Relaxed point defects in Zr2NiRuSi2 (Pmc21)

Each is one defect in a periodic cell, named by the atoms that it adds and removes. Nearby atoms may have rearranged, and its site needn't be the most stable one. Unless it was free, the lattice is the bulk crystal's, which may come from another functional.

One Zr vacancy (Ni8Ru8Si16Zr15), relaxed in r2SCAN:
47
Lattice="0 7.3057 -6.5428 0 -7.3057 -6.5428 -7.7786 0 6.5428" pbc="T T T"
Zr -0.002 0.452 -9.688
Si -1.854 -1.145 -8.304
Si -0.102 2.699 -8.032
Zr -1.962 -3.268 -6.622
Zr -1.965 4.052 -6.64
Zr -3.9 -0.446 -6.453
Zr -0.024 6.838 -6.473
Ru -0.222 -0.669 -6.45
Ni -3.896 2.288 -5.563
Si -1.883 0.995 -5.272
Si -1.939 -6.257 -5.097
Si -5.87 1.007 -5.099
Si -0.032 -2.563 -4.798
Si -3.947 -2.668 -4.744
Si -0.023 4.645 -4.742
Si -3.866 4.66 -4.742
Ru -2.007 -1.383 -4.257
Ru -5.863 -1.36 -4.178
Ru -1.945 5.998 -4.14
Zr -5.841 -4.173 -3.417
Zr -1.976 -4.085 -3.356
Zr -1.956 3.14 -3.398
Zr -5.854 3.216 -3.38
Zr -0.058 0.435 -3.254
Zr -3.925 -6.893 -3.248
Zr -3.89 0.434 -3.221
Ni -7.748 -2.392 -2.304
Ni -3.957 -2.279 -2.301
Ni -3.889 4.982 -2.287
Si -1.954 -1.065 -1.855
Si -5.923 -0.975 -1.751
Si -5.858 6.289 -1.844
Si -7.763 -4.711 -1.486
Si -3.839 -4.662 -1.476
Si -3.939 2.587 -1.464
Ru -5.766 -5.972 -0.952
Ru -1.96 1.328 -0.964
Ru -5.973 1.362 -0.959
Zr -5.826 -3.206 -0.125
Zr -5.887 4.098 -0.137
Zr -3.842 -0.45 0.065
Ni -7.778 -4.962 0.934
Ni -7.753 2.3 0.945
Ni -3.947 2.29 0.963
Si -5.938 0.881 1.34
Ru -5.841 -1.396 2.3
Ni -7.774 -2.286 4.197

One Ni vacancy (Ni7Ru8Si16Zr16), relaxed in r2SCAN:
47
Lattice="0 7.3057 -6.5428 0 -7.3057 -6.5428 -7.7786 0 6.5428" pbc="T T T"
Zr 0 0.384 -9.764
Ni 0 -2.323 -8.847
Si -1.958 -1.047 -8.361
Si 0 -4.778 -8.003
Si 0 2.536 -8.013
Ru -2 1.346 -7.466
Zr -1.832 -3.258 -6.633
Zr -1.876 4.097 -6.645
Zr 0 -0.402 -6.502
Zr 0 6.959 -6.511
Zr -3.878 -0.512 -6.4
Ni -3.907 2.314 -5.579
Ni 0 2.308 -5.557
Si -1.957 -6.29 -5.092
Si -5.822 1.015 -5.092
Si -1.966 1.018 -5.089
Si -3.875 -2.764 -4.738
Si 0 -2.48 -4.683
Si -3.904 4.542 -4.738
Si 0 4.748 -4.728
Ru -5.773 -1.4 -4.213
Ru -2.02 -1.357 -4.193
Ru -2.005 5.905 -4.213
Zr -5.876 -4.114 -3.365
Zr -1.903 3.192 -3.365
Zr -1.888 -4.1 -3.345
Zr -5.891 3.205 -3.345
Zr 0 0.401 -3.226
Zr -3.876 -6.816 -3.133
Zr -3.903 0.49 -3.133
Ni -3.892 -2.318 -2.293
Ni -3.887 4.988 -2.293
Ni 0 -2.296 -2.248
Si -5.821 -1.047 -1.819
Si -1.973 -1.028 -1.818
Si -5.806 6.278 -1.818
Si -3.879 -4.552 -1.462
Si -3.9 2.754 -1.462
Ru -5.758 -5.959 -0.962
Ru -2.02 1.346 -0.962
Ru -5.778 1.346 -0.923
Zr -5.946 -3.258 -0.09
Zr -5.902 4.097 -0.103
Zr -3.901 -0.512 0.143
Ni -3.871 2.314 0.964
Si -5.812 1.018 1.454
Ru -5.758 -1.357 2.35

One Ru vacancy (Ni8Ru7Si16Zr16), relaxed in r2SCAN:
47
Lattice="0 7.3057 -6.5428 0 -7.3057 -6.5428 -7.7786 0 6.5428" pbc="T T T"
Zr -0.013 0.416 -9.763
Ni -0.039 -2.342 -8.846
Si -1.946 -1.002 -8.356
Si -0.037 -4.67 -8.005
Ru -1.865 1.354 -7.478
Zr -1.978 -3.2 -6.655
Zr -1.911 4.105 -6.655
Zr -3.908 -0.449 -6.465
Ni -0.018 -4.986 -5.593
Ni -3.871 2.32 -5.593
Ni -0.032 2.333 -5.535
Si -1.941 -6.293 -5.097
Si -1.948 1.013 -5.097
Si -5.834 1.059 -5.106
Si -3.884 -2.646 -4.735
Si -0.005 -2.65 -4.741
Si -3.884 4.656 -4.741
Si -0.005 4.66 -4.735
Ru -1.934 -1.357 -4.201
Ru -5.834 -1.303 -4.207
Ru -1.955 5.949 -4.201
Zr -1.914 -4.101 -3.367
Zr -1.975 3.204 -3.367
Zr -5.834 -4.083 -3.348
Zr -5.834 3.215 -3.331
Zr -3.911 -6.841 -3.194
Zr -3.876 0.416 -3.22
Ni -3.851 -2.342 -2.303
Ni -0.019 -2.281 -2.304
Ni -3.871 5.025 -2.304
Si -5.834 -1.204 -1.831
Si -1.943 -1.002 -1.813
Si -5.834 6.267 -1.835
Si -3.852 -4.67 -1.462
Si -7.694 2.638 -1.453
Si -3.973 2.638 -1.453
Ru -5.834 -5.934 -0.952
Ru -2.025 1.354 -0.935
Zr -5.834 -3.258 -0.061
Zr -5.834 4.051 -0.077
Zr -7.737 -0.418 0.096
Zr -3.931 -0.418 0.096
Zr -7.76 6.857 0.078
Ni -3.857 2.333 1.008
Si -5.834 1.121 1.395
Ru -5.834 -1.356 2.296
Zr -7.757 0.465 3.349

One Si vacancy (Ni8Ru8Si15Zr16), relaxed in r2SCAN:
47
Lattice="0 7.3057 -6.5428 0 -7.3057 -6.5428 -7.7786 0 6.5428" pbc="T T T"
Zr 0 0.443 -9.671
Ni 0 -2.347 -8.838
Si -1.938 -1.071 -8.365
Si 0 -4.654 -7.992
Ru -1.695 1.448 -7.677
Zr -1.95 -3.22 -6.625
Zr -1.823 4.031 -6.643
Zr -3.846 -0.4 -6.486
Zr 0 6.809 -6.459
Zr 0 -0.481 -6.413
Ni 0 -4.999 -5.546
Ni 0 2.303 -5.472
Ni -3.908 2.35 -5.52
Si -1.936 -6.285 -5.094
Si -5.843 1.021 -5.094
Si -1.936 1.067 -5.133
Si -3.905 -2.655 -4.737
Si 0 -2.686 -4.686
Si 0 4.632 -4.702
Si -3.874 4.651 -4.737
Ru -1.963 -1.349 -4.252
Ru -5.831 -1.365 -4.217
Ru -1.947 5.941 -4.217
Zr -5.806 -4.119 -3.343
Zr -1.899 -4.109 -3.264
Zr -5.88 3.197 -3.264
Zr -1.972 3.187 -3.343
Zr -3.883 -6.846 -3.207
Zr -3.895 0.46 -3.207
Zr 0 0.482 -3.199
Ni 0 -2.165 -2.361
Ni -3.87 -2.327 -2.296
Ni -3.909 4.978 -2.296
Si -5.84 -1.071 -1.822
Si -1.955 -1.017 -1.841
Si -5.823 6.288 -1.841
Si -3.835 -4.707 -1.389
Si -3.944 2.599 -1.389
Ru -6.084 1.448 -1.134
Ru -5.816 -5.95 -0.932
Ru -1.963 1.356 -0.932
Zr -5.829 -3.22 -0.082
Zr -5.956 4.031 -0.1
Zr -3.933 -0.4 0.056
Ni -3.871 2.35 1.023
Si -5.842 1.067 1.41
Ru -5.816 -1.349 2.291
